Computed properties of Pb2CuAuO4 (P4/mmm)

This crystal was built from Ba2CuAuO4 (P4/mmm; itself a constructed crystal) by replacing Ba by Pb.

How was it computed?
Structure relaxed by r2SCAN in our DFT code. Relaxed separately: the hybrid HSE06 (our DFT code), PBEsol (our DFT code) and the machine-learned potential MACE-MPA-0.

Computing times, on virtual CPUs of a shared AMD EPYC server
Method | k-points | One run
r2SCAN (our DFT code) | 10×10×4 | 62 s on 1 CPU
r2SCAN (VASP) | 10×10×4 | not given
PBEsol (our DFT code) | 10×10×4 | 37 s on 1 CPU
LAK (VASP) | 10×10×4 | not given
mBEEF (VASP) | 10×10×4 | not given
HISS (our DFT code) | 8×8×3 | 47 s on 4 CPUs
HSE06 (our DFT code) | 8×8×3 | 40 s on 4 CPUs
MACE-MPA-0 | n/a | under 1 s on 1 CPU
PBEsol+DMFT (w2dynamics) | 10×10×4 | not given
One run is the wall time to compute the 8-atom cell from scratch, at fixed geometry with those k-points, plus any analysis of its bands, orbitals and charges, which differs between methods. DMFT's k-points and times are for primitive cells, which can have fewer atoms, and one run covers its bands and all the iterations of its loop.

A machine-learned potential finds that this structure, once disturbed, distorts and gains at least 46 meV per atom. HSE06 tends to make a metal's bands too wide and its moments too large, so a GGA is often nearer to measurement. The density of states is a broadened average over interpolated bands, and can be 20% or more from the value at the Fermi level itself.

Where are the atoms?
The crystal is tetragonal, P4/mmm (No. 123), with a = 3.738 Å, c = 8.794 Å. Its sites are O 2f (0, 1/2, 0), 2h (1/2, 1/2, 0.275); Cu 1c (1/2, 1/2, 0); Pb 2g (0, 0, 0.212); Au 1d (1/2, 1/2, 1/2).

What is known of its stability?
At 0 K, r2SCAN finds it unstable, with imaginary vibration at the zone centre (down to 73i cm⁻¹).

What does the calculation predict?
Property | r2SCAN | HSE06 | PBEsol | MACE-MPA-0
Formation energy (eV/atom) | −0.738 | −0.477 | −0.645 | −0.765
Volume per atom (Å³) | 15.36 | 15.28 | 15.23 | 15.98
Density of states at E_F (states/eV per atom) | 0.42 | 0.28 | 0.46 | n/a
Highest phonon at Γ (cm⁻¹) | 669 | 676 | 675 | 613

It has no band gap in r2SCAN. It has none in HISS or HSE06 either. The hybrid HSE06 in the program VASP has no result, as it failed a test of convergence. Dynamical mean-field theory (PBEsol+DMFT in w2dynamics; U = 9.4 eV and J = 0.98 eV on Cu d; a static U of 8 eV on O p) describes the paramagnet at 600 K. Such results depend on U and J, and some true Mott insulators stay metals. The paramagnet is a Fermi liquid. It has a mass enhancement of 1.0 and no large unscreened d moment.